Relaxed structures: LiLuS2

Biaxial strain was applied to LiLuS2 in the (0001) plane. Positive strain is tensile. Indices refer to the conventional cell of the ordered crystal (R-3m). On the cubic axes of the simpler crystal in which Li and Lu aren't told apart, (0001) is of the type {111}. The atoms and the rest of the lattice relaxed, so that the only stress is the imposed one.

LiLuS2 (R-3m), relaxed in HSE06 (our DFT code):
{"group": "R-3m", "cell": {"a": 3.826, "c": 18.413}, "sites": [["Li", "3a", 0, 0, 0], ["Lu", "3b", 0, 0, 0.5], ["S", "6c", 0, 0, 0.2491]]}

LiLuS2 (R-3m), relaxed in LDA (GPAW):
{"group": "R-3m", "cell": {"a": 3.737, "c": 17.915}, "sites": [["Li", "3a", 0, 0, 0], ["Lu", "3b", 0, 0, 0.5], ["S", "6c", 0, 0, 0.2503]]}

LiLuS2 (R-3m), relaxed in TM (VASP):
{"group": "R-3m", "cell": {"a": 3.767, "c": 18.277}, "sites": [["Li", "3a", 0, 0, 0], ["Lu", "3b", 0, 0, 0.5], ["S", "6c", 0, 0, 0.2506]]}

LiLuS2 (R-3m), -1.5% biaxial strain in the (0001) plane, relaxed in HSE06 (our DFT code):
{"group": "R-3m", "cell": {"a": 3.769, "c": 18.556}, "sites": [["Li", "3a", 0, 0, 0], ["Lu", "3b", 0, 0, 0.5], ["S", "6c", 0, 0, 0.2496]]}

LiLuS2 (R-3m), -1.5% biaxial strain in the (0001) plane, relaxed in PBEsol (our DFT code):
{"group": "R-3m", "cell": {"a": 3.72, "c": 18.33}, "sites": [["Li", "3a", 0, 0, 0], ["Lu", "3b", 0, 0, 0.5], ["S", "6c", 0, 0, 0.2502]]}

LiLuS2 (R-3m), -1.5% biaxial strain in the (0001) plane, relaxed in r2SCAN (our DFT code):
{"group": "R-3m", "cell": {"a": 3.76, "c": 18.579}, "sites": [["Li", "3a", 0, 0, 0], ["Lu", "3b", 0, 0, 0.5], ["S", "6c", 0, 0, 0.2492]]}

LiLuS2 (R-3m), -1.5% biaxial strain in the (0001) plane, relaxed in LDA (GPAW):
{"group": "R-3m", "cell": {"a": 3.681, "c": 18.086}, "sites": [["Li", "3a", 0, 0, 0], ["Lu", "3b", 0, 0, 0.5], ["S", "6c", 0, 0, 0.2508]]}

LiLuS2 (R-3m), -1.5% biaxial strain in the (0001) plane, relaxed in TM (VASP):
{"group": "R-3m", "cell": {"a": 3.711, "c": 18.482}, "sites": [["Li", "3a", 0, 0, 0], ["Lu", "3b", 0, 0, 0.5], ["S", "6c", 0, 0, 0.2509]]}

LiLuS2 (R-3m), -3% biaxial strain in the (0001) plane, relaxed in HSE06 (our DFT code):
{"group": "R-3m", "cell": {"a": 3.711, "c": 18.7}, "sites": [["Li", "3a", 0, 0, 0], ["Lu", "3b", 0, 0, 0.5], ["S", "6c", 0, 0, 0.2501]]}

LiLuS2 (R-3m), -3% biaxial strain in the (0001) plane, relaxed in PBEsol (our DFT code):
{"group": "R-3m", "cell": {"a": 3.663, "c": 18.488}, "sites": [["Li", "3a", 0, 0, 0], ["Lu", "3b", 0, 0, 0.5], ["S", "6c", 0, 0, 0.2506]]}

LiLuS2 (R-3m), -3% biaxial strain in the (0001) plane, relaxed in r2SCAN (our DFT code):
{"group": "R-3m", "cell": {"a": 3.703, "c": 18.721}, "sites": [["Li", "3a", 0, 0, 0], ["Lu", "3b", 0, 0, 0.5], ["S", "6c", 0, 0, 0.2497]]}

LiLuS2 (R-3m), -3% biaxial strain in the (0001) plane, relaxed in LDA (GPAW):
{"group": "R-3m", "cell": {"a": 3.625, "c": 18.255}, "sites": [["Li", "3a", 0, 0, 0], ["Lu", "3b", 0, 0, 0.5], ["S", "6c", 0, 0, 0.2512]]}

LiLuS2 (R-3m), -3% biaxial strain in the (0001) plane, relaxed in TM (VASP):
{"group": "R-3m", "cell": {"a": 3.655, "c": 18.562}, "sites": [["Li", "3a", 0, 0, 0], ["Lu", "3b", 0, 0, 0.5], ["S", "6c", 0, 0, 0.2515]]}

LiLuS2 (R-3m), -4.5% biaxial strain in the (0001) plane, relaxed in HSE06 (our DFT code):
{"group": "R-3m", "cell": {"a": 3.654, "c": 18.844}, "sites": [["Li", "3a", 0, 0, 0], ["Lu", "3b", 0, 0, 0.5], ["S", "6c", 0, 0, 0.2506]]}

LiLuS2 (R-3m), -4.5% biaxial strain in the (0001) plane, relaxed in PBEsol (our DFT code):
{"group": "R-3m", "cell": {"a": 3.606, "c": 18.648}, "sites": [["Li", "3a", 0, 0, 0], ["Lu", "3b", 0, 0, 0.5], ["S", "6c", 0, 0, 0.2511]]}

LiLuS2 (R-3m), -4.5% biaxial strain in the (0001) plane, relaxed in r2SCAN (our DFT code):
{"group": "R-3m", "cell": {"a": 3.646, "c": 18.865}, "sites": [["Li", "3a", 0, 0, 0], ["Lu", "3b", 0, 0, 0.5], ["S", "6c", 0, 0, 0.2502]]}

LiLuS2 (R-3m), -4.5% biaxial strain in the (0001) plane, relaxed in LDA (GPAW):
{"group": "R-3m", "cell": {"a": 3.569, "c": 18.426}, "sites": [["Li", "3a", 0, 0, 0], ["Lu", "3b", 0, 0, 0.5], ["S", "6c", 0, 0, 0.2516]]}

LiLuS2 (R-3m), -4.5% biaxial strain in the (0001) plane, relaxed in TM (VASP):
{"group": "R-3m", "cell": {"a": 3.598, "c": 18.705}, "sites": [["Li", "3a", 0, 0, 0], ["Lu", "3b", 0, 0, 0.5], ["S", "6c", 0, 0, 0.252]]}

LiLuS2 (R-3m), -4.5% biaxial strain in the (0001) plane, other dimensions held, relaxed in HSE06 (our DFT code):
{"group": "R-3m", "cell": {"a": 3.654, "c": 18.413}, "sites": [["Li", "3a", 0, 0, 0], ["Lu", "3b", 0, 0, 0.5], ["S", "6c", 0, 0, 0.2518]]}

LiLuS2 (R-3m), -4.5% biaxial strain in the (0001) plane, other dimensions held, relaxed in PBEsol (our DFT code):
{"group": "R-3m", "cell": {"a": 3.606, "c": 18.171}, "sites": [["Li", "3a", 0, 0, 0], ["Lu", "3b", 0, 0, 0.5], ["S", "6c", 0, 0, 0.2524]]}

LiLuS2 (R-3m), -4.5% biaxial strain in the (0001) plane, other dimensions held, relaxed in r2SCAN (our DFT code):
{"group": "R-3m", "cell": {"a": 3.646, "c": 18.437}, "sites": [["Li", "3a", 0, 0, 0], ["Lu", "3b", 0, 0, 0.5], ["S", "6c", 0, 0, 0.2513]]}

LiLuS2 (R-3m), -4.5% biaxial strain in the (0001) plane, other dimensions held, relaxed in LDA (GPAW):
{"group": "R-3m", "cell": {"a": 3.569, "c": 17.916}, "sites": [["Li", "3a", 0, 0, 0], ["Lu", "3b", 0, 0, 0.5], ["S", "6c", 0, 0, 0.253]]}

LiLuS2 (R-3m), -4.5% biaxial strain in the (0001) plane, other dimensions held, relaxed in TM (VASP):
{"group": "R-3m", "cell": {"a": 3.598, "c": 18.277}, "sites": [["Li", "3a", 0, 0, 0], ["Lu", "3b", 0, 0, 0.5], ["S", "6c", 0, 0, 0.2531]]}
